Relaxed structures from a DFT study of an adlayer of acac on Al-terminated RuAl(100)

They can include metastable forms and reference structures, such as a clean host or a free molecule. Learned potentials proposed many of the starting structures, and made any amorphous part.

A slab (Al72C45H63O18Ru54), relaxed in rev-vdW-DF2 with the first 72 atoms held:
252
Lattice="12.6974 0 0 0 12.6974 0 0 0 30" pbc="T T F"
Al 0 0 6
Al 4.233 0 6
Al 8.465 0 6
Al 2.116 2.116 6
Al 6.349 2.116 6
Al 10.581 2.116 6
Al 0 4.233 6
Al 4.233 4.233 6
Al 8.465 4.233 6
Al 2.116 6.349 6
Al 6.349 6.349 6
Al 10.581 6.349 6
Al 0 8.465 6
Al 4.233 8.465 6
Al 8.465 8.465 6
Al 2.116 10.581 6
Al 6.349 10.581 6
Al 10.581 10.581 6
Ru 2.116 0 7.496
Ru 6.349 0 7.496
Ru 10.581 0 7.496
Ru 0 2.116 7.496
Ru 4.233 2.116 7.496
Ru 8.465 2.116 7.496
Ru 2.116 4.233 7.496
Ru 6.349 4.233 7.496
Ru 10.581 4.233 7.496
Ru 0 6.349 7.496
Ru 4.233 6.349 7.496
Ru 8.465 6.349 7.496
Ru 2.116 8.465 7.496
Ru 6.349 8.465 7.496
Ru 10.581 8.465 7.496
Ru 0 10.581 7.496
Ru 4.233 10.581 7.496
Ru 8.465 10.581 7.496
Al 0 0 8.993
Al 4.233 0 8.993
Al 8.465 0 8.993
Al 2.116 2.116 8.993
Al 6.349 2.116 8.993
Al 10.581 2.116 8.993
Al 0 4.233 8.993
Al 4.233 4.233 8.993
Al 8.465 4.233 8.993
Al 2.116 6.349 8.993
Al 6.349 6.349 8.993
Al 10.581 6.349 8.993
Al 0 8.465 8.993
Al 4.233 8.465 8.993
Al 8.465 8.465 8.993
Al 2.116 10.581 8.993
Al 6.349 10.581 8.993
Al 10.581 10.581 8.993
Ru 2.116 0 10.489
Ru 6.349 0 10.489
Ru 10.581 0 10.489
Ru 0 2.116 10.489
Ru 4.233 2.116 10.489
Ru 8.465 2.116 10.489
Ru 2.116 4.233 10.489
Ru 6.349 4.233 10.489
Ru 10.581 4.233 10.489
Ru 0 6.349 10.489
Ru 4.233 6.349 10.489
Ru 8.465 6.349 10.489
Ru 2.116 8.465 10.489
Ru 6.349 8.465 10.489
Ru 10.581 8.465 10.489
Ru 0 10.581 10.489
Ru 4.233 10.581 10.489
Ru 8.465 10.581 10.489
Al 6.339 2.136 11.943
Al 8.488 0.011 11.952
Al 2.098 2.109 11.962
Al 10.564 2.149 11.966
Al 4.244 4.25 11.955
Al 8.474 4.237 11.974
Al 12.661 4.212 11.97
Al 2.13 6.351 11.96
Al 6.37 6.377 11.998
Al 10.589 6.372 11.998
Al 8.469 8.424 12.006
Al -0.001 8.475 12
Al 4.247 8.46 11.972
Al 2.097 10.585 12.007
Al 6.318 10.586 11.962
Al 10.591 10.56 11.967
Al 0.038 12.663 11.957
Al 4.213 12.666 11.96
Ru 10.66 0.012 13.445
Ru 4.206 2.119 13.437
Ru 8.434 10.581 13.416
Ru 6.367 0.047 13.475
Ru -0.001 2.038 13.513
Ru 8.404 2.097 13.519
Ru 2.087 4.233 13.474
Ru 6.409 4.238 13.49
Ru 0.046 6.344 13.495
Ru 4.237 6.369 13.503
Ru 2.151 8.423 13.523
Ru 4.225 10.521 13.524
Ru 2.072 0.025 13.575
Ru 10.514 4.267 13.551
Ru 8.506 6.335 13.594
Ru 6.345 8.52 13.586
Ru 10.585 8.476 13.599
Ru 12.664 10.578 13.58
Al 4.212 0.03 14.702
Al 4.238 4.215 14.73
Al 10.5 2.115 14.77
Al 12.641 4.231 14.751
Al 6.345 6.348 14.835
Al 10.498 10.659 14.844
Al 8.553 12.651 14.815
Al 6.271 2.147 14.881
Al 2.155 2.187 14.936
Al 0.064 8.427 14.912
Al 2.074 10.553 14.881
Al 6.362 10.742 14.888
Al 2.186 6.256 15
Al 10.699 6.354 14.963
Al 4.19 8.39 15.033
Al 8.488 8.611 14.97
Al 8.442 4.075 15.109
Al 0.058 12.607 15.126
H 12.598 2.391 15.863
H 4.151 11.004 16.025
H 8.612 6.452 16.07
H 6.308 8.686 16.215
O 9.301 11.818 16.374
H 5.315 4.736 16.468
O 0.625 7.863 16.544
O 10.378 1.984 16.578
O 5.733 2.179 16.662
O 6.353 6.161 16.666
O 1.992 10.51 16.735
O 6.374 11.311 16.699
O 2.072 2.735 16.778
C 4.448 4.146 16.84
O 2.713 5.773 16.842
O 10.834 6.441 16.831
C 12.486 2.784 16.907
O 8.555 9.021 16.865
O 8.206 3.699 16.984
O 4.113 8.284 16.986
O 0.085 12.527 16.996
C 4.116 11.274 17.098
H 7.293 0.551 17.217
C 8.583 6.404 17.173
C 4.862 2.885 17.309
C 6.331 8.732 17.311
H 11.057 8.877 17.284
C 11.306 2.257 17.43
H 12.327 10.111 17.383
C 1.023 3.008 17.496
C 3.511 5.051 17.509
H 8.76 1.442 17.575
C 7.295 6.184 17.581
C 2.89 10.807 17.61
C 5.41 11.441 17.568
C 8.989 12.062 17.647
C 9.868 6.519 17.702
C 0.291 8.165 17.788
C 5.077 8.497 17.843
C 7.62 8.91 17.773
C 8.181 0.563 17.859
H 2.369 0.759 17.932
C 11.935 9.201 17.865
H 10.437 4.383 18.173
H 4.23 1.137 18.3
C 8.462 3.644 18.276
H 9.962 10.367 18.288
C 0.481 12.585 18.259
H 1.828 6.992 18.425
C 4.308 2.208 18.5
H 6.778 2.378 18.544
H 10.9 0.64 18.625
H 1.08 4.81 18.584
C 9.438 11.246 18.647
C 1.643 0.479 18.69
C 11.1 1.699 18.784
H 3.335 2.586 18.789
C 1.072 3.727 18.798
C 9.619 4.126 18.848
C 0.998 7.58 18.808
H 11.441 11.505 18.799
H 7.869 0.627 18.891
H 6.184 5 18.892
H 11.634 9.441 18.884
C 3.639 5.302 18.973
C 6.846 5.863 18.953
H 4.366 6.12 19.035
H 2.715 9.292 19.009
C 2.592 10.376 18.992
C 5.77 11.792 18.971
H 5.887 0.181 19.061
C 10.274 6.839 19.097
H 10.201 2.098 19.244
C 7.454 2.951 19.166
H 10.508 7.904 19.167
C 7.955 8.895 19.23
H 1.538 10.52 19.2
H 6.726 11.329 19.233
C 4.805 8.49 19.323
C 12.338 11.872 19.276
H 11.948 1.849 19.448
H 4.978 2.316 19.367
H 1.927 3.482 19.433
H 0.144 3.58 19.362
H 11.189 6.291 19.354
H 6.24 6.671 19.355
H 9.005 9.059 19.443
H 4.072 4.456 19.516
H 2.747 5.675 19.48
H 7.677 5.67 19.633
H 3.886 7.966 19.613
H 7.686 7.924 19.66
H 4.727 9.521 19.683
H 0.146 11.02 19.742
H 4.982 11.536 19.683
H 6.876 3.626 19.8
H 9.493 6.628 19.833
H 7.371 9.64 19.784
H 3.191 10.858 19.764
H 7.96 2.271 19.856
H 5.643 8.084 19.894
C 2.109 0.546 20.078
C 9.452 11.355 20.094
H 12.052 12.515 20.11
C 10.017 4.149 20.247
C 1.03 7.727 20.249
O 3.322 0.441 20.328
O 11.219 4.314 20.526
H 9.296 0.755 20.636
H 11.926 8.986 20.635
O 10.054 10.468 20.732
O 2.055 7.332 20.846
H 7.757 12.573 20.774
C 8.847 12.486 20.906
H 0.292 1.377 21.047
C 12.602 8.265 21.105
C 1.205 0.811 21.273
H 8.078 4.487 21.274
C 9.065 4.032 21.428
H 11.99 7.406 21.429
H 8.895 2.973 21.683
H 0.915 12.558 21.748
H 1.803 1.37 22.004
H 0.342 8.71 22.009
H 9.057 12.28 21.962
H 9.559 4.501 22.287
